Relaxed crystal structures

Bi24V2O41 (P222), relaxed in r2SCAN:
{"group": "P222", "cell": {"a": 10.271, "b": 10.265, "c": 10.322}, "sites": [["Bi", "4u", 0.0288, 0.3191, 0.8233], ["Bi", "4u", 0.1763, 0.0274, 0.6769], ["Bi", "4u", 0.1788, 0.3234, 0.4719], ["Bi", "4u", 0.3217, 0.4812, 0.1696], ["Bi", "4u", 0.3359, 0.1663, 0.9817], ["Bi", "4u", 0.4745, 0.1791, 0.3214], ["V", "1a", 0, 0, 0], ["V", "1h", 0.5, 0.5, 0.5], ["O", "1b", 0.5, 0, 0], ["O", "4u", 0.0079, 0.2563, 0.3662], ["O", "4u", 0.0951, 0.0959, 0.0983], ["O", "4u", 0.1333, 0.4917, 0.7586], ["O", "4u", 0.2032, 0.2, 0.796], ["O", "4u", 0.2443, 0.1344, 0.5073], ["O", "4u", 0.2632, 0.3692, 0.0038], ["O", "4u", 0.2993, 0.2998, 0.2986], ["O", "4u", 0.3655, 0.0082, 0.2609], ["O", "4u", 0.4033, 0.402, 0.5946], ["O", "4u", 0.4962, 0.2479, 0.8679]]}

V2As24O41 (P222), relaxed in r2SCAN:
{"group": "P222", "cell": {"a": 9.535, "b": 9.556, "c": 9.514}, "sites": [["As", "4u", 0.0328, 0.3075, 0.8191], ["As", "4u", 0.1753, 0.0449, 0.6758], ["As", "4u", 0.1828, 0.3189, 0.4595], ["As", "4u", 0.3173, 0.5024, 0.1603], ["As", "4u", 0.352, 0.1706, 0.9858], ["As", "4u", 0.4436, 0.1742, 0.3209], ["V", "1a", 0, 0, 0], ["V", "1h", 0.5, 0.5, 0.5], ["O", "1b", 0.5, 0, 0], ["O", "4u", 0.02, 0.2712, 0.3566], ["O", "4u", 0.1006, 0.1047, 0.106], ["O", "4u", 0.1472, 0.4747, 0.7786], ["O", "4u", 0.1898, 0.1954, 0.7947], ["O", "4u", 0.232, 0.1461, 0.5172], ["O", "4u", 0.2894, 0.3698, -0.0002], ["O", "4u", 0.2974, 0.2932, 0.3035], ["O", "4u", 0.3483, 0.0136, 0.2704], ["O", "4u", 0.3979, 0.3935, 0.603], ["O", "4u", 0.5061, 0.2291, 0.8672]]}

Bi24Nb2O41 (P222), relaxed in r2SCAN:
{"group": "P222", "cell": {"a": 10.326, "b": 10.321, "c": 10.375}, "sites": [["Bi", "4u", 0.0266, 0.32, 0.8224], ["Bi", "4u", 0.1761, 0.0261, 0.6763], ["Bi", "4u", 0.1783, 0.3229, 0.4742], ["Bi", "4u", 0.3213, 0.4828, 0.1686], ["Bi", "4u", 0.3372, 0.1667, 0.9825], ["Bi", "4u", 0.4748, 0.178, 0.3211], ["Nb", "1a", 0, 0, 0], ["Nb", "1h", 0.5, 0.5, 0.5], ["O", "1b", 0.5, 0, 0], ["O", "4u", 0.0087, 0.2578, 0.366], ["O", "4u", 0.1016, 0.1025, 0.1064], ["O", "4u", 0.1341, 0.4909, 0.7598], ["O", "4u", 0.1965, 0.1942, 0.8017], ["O", "4u", 0.2435, 0.1352, 0.5084], ["O", "4u", 0.2651, 0.3688, 0.0044], ["O", "4u", 0.3052, 0.3059, 0.305], ["O", "4u", 0.364, 0.009, 0.2609], ["O", "4u", 0.3964, 0.3941, 0.6011], ["O", "4u", 0.4961, 0.2466, 0.8673]]}

Nb2Sb24O41 (P222), relaxed in r2SCAN:
{"group": "P222", "cell": {"a": 10.175, "b": 10.092, "c": 10.097}, "sites": [["Sb", "4u", 0.0339, 0.3181, 0.8234], ["Sb", "4u", 0.1741, 0.0362, 0.6755], ["Sb", "4u", 0.1775, 0.3241, 0.466], ["Sb", "4u", 0.323, 0.4848, 0.166], ["Sb", "4u", 0.3438, 0.166, 0.982], ["Sb", "4u", 0.4583, 0.1765, 0.3221], ["Nb", "1a", 0, 0, 0], ["Nb", "1h", 0.5, 0.5, 0.5], ["O", "1b", 0.5, 0, 0], ["O", "4u", 0.0142, 0.2701, 0.3606], ["O", "4u", 0.0999, 0.1056, 0.1113], ["O", "4u", 0.1424, 0.4837, 0.7724], ["O", "4u", 0.1945, 0.1973, 0.7968], ["O", "4u", 0.2346, 0.1423, 0.5115], ["O", "4u", 0.2839, 0.3678, 0.0032], ["O", "4u", 0.302, 0.3037, 0.3024], ["O", "4u", 0.3537, 0.0141, 0.266], ["O", "4u", 0.3964, 0.3904, 0.6037], ["O", "4u", 0.5009, 0.2312, 0.8667]]}

V2Sb24O41 (P222), relaxed in r2SCAN:
{"group": "P222", "cell": {"a": 10.116, "b": 10.041, "c": 10.051}, "sites": [["Sb", "4u", 0.0358, 0.3174, 0.8246], ["Sb", "4u", 0.1751, 0.0366, 0.6766], ["Sb", "4u", 0.178, 0.3244, 0.4644], ["Sb", "4u", 0.3233, 0.4826, 0.1674], ["Sb", "4u", 0.3418, 0.1656, 0.9812], ["Sb", "4u", 0.4602, 0.1781, 0.3223], ["V", "1a", 0, 0, 0], ["V", "1h", 0.5, 0.5, 0.5], ["O", "1b", 0.5, 0, 0], ["O", "4u", 0.0135, 0.2685, 0.3602], ["O", "4u", 0.0946, 0.0984, 0.1022], ["O", "4u", 0.1409, 0.485, 0.7719], ["O", "4u", 0.2005, 0.2011, 0.7938], ["O", "4u", 0.235, 0.1414, 0.5107], ["O", "4u", 0.282, 0.3678, 0.0039], ["O", "4u", 0.2988, 0.3006, 0.298], ["O", "4u", 0.3565, 0.0133, 0.267], ["O", "4u", 0.4026, 0.3989, 0.5967], ["O", "4u", 0.4992, 0.2327, 0.8665]]}

Bi24Sb2O41 (P222), relaxed in r2SCAN:
{"group": "P222", "cell": {"a": 10.33, "b": 10.33, "c": 10.379}, "sites": [["Bi", "4u", 0.027, 0.3204, 0.8227], ["Bi", "4u", 0.1757, 0.0272, 0.6759], ["Bi", "4u", 0.178, 0.3233, 0.4736], ["Bi", "4u", 0.3216, 0.4824, 0.1684], ["Bi", "4u", 0.3375, 0.1666, 0.9815], ["Bi", "4u", 0.4735, 0.1774, 0.3214], ["Sb", "1a", 0, 0, 0], ["Sb", "1h", 0.5, 0.5, 0.5], ["O", "1b", 0.5, 0, 0], ["O", "4u", 0.0082, 0.2584, 0.3657], ["O", "4u", 0.1024, 0.1038, 0.1093], ["O", "4u", 0.1343, 0.4914, 0.7605], ["O", "4u", 0.197, 0.1952, 0.801], ["O", "4u", 0.2432, 0.1357, 0.5076], ["O", "4u", 0.2658, 0.3687, 0.0039], ["O", "4u", 0.3045, 0.3055, 0.3043], ["O", "4u", 0.3634, 0.0083, 0.261], ["O", "4u", 0.3945, 0.3919, 0.6021], ["O", "4u", 0.4968, 0.2461, 0.867]]}

Bi24O33(AsO4)2 (P222), relaxed in r2SCAN:
{"group": "P222", "cell": {"a": 10.276, "b": 10.271, "c": 10.32}, "sites": [["Bi", "4u", 0.0292, 0.3196, 0.8237], ["Bi", "4u", 0.1758, 0.0282, 0.6765], ["Bi", "4u", 0.1785, 0.3239, 0.4714], ["Bi", "4u", 0.322, 0.481, 0.1693], ["Bi", "4u", 0.3363, 0.1662, 0.9809], ["Bi", "4u", 0.4734, 0.1786, 0.3217], ["As", "1a", 0, 0, 0], ["As", "1h", 0.5, 0.5, 0.5], ["O", "1b", 0.5, 0, 0], ["O", "4u", 0.0082, 0.2561, 0.3656], ["O", "4u", 0.0937, 0.0948, 0.0977], ["O", "4u", 0.1339, 0.4915, 0.7582], ["O", "4u", 0.2031, 0.2003, 0.7959], ["O", "4u", 0.2448, 0.1353, 0.5074], ["O", "4u", 0.2631, 0.369, 0.0038], ["O", "4u", 0.2992, 0.3001, 0.2985], ["O", "4u", 0.3645, 0.0083, 0.2602], ["O", "4u", 0.4041, 0.403, 0.5934], ["O", "4u", 0.4963, 0.248, 0.8673]]}

GeSb12O20 (I23), relaxed in r2SCAN:
{"group": "I23", "cell": {"a": 9.966}, "sites": [["Sb", "24f", 0.0233, 0.3196, 0.8257], ["Ge", "2a", 0, 0, 0], ["O", "24f", 0.0175, 0.2647, 0.3597], ["O", "8c", 0.1026, 0.1026, 0.1026], ["O", "8c", 0.3073, 0.3073, 0.3073]]}
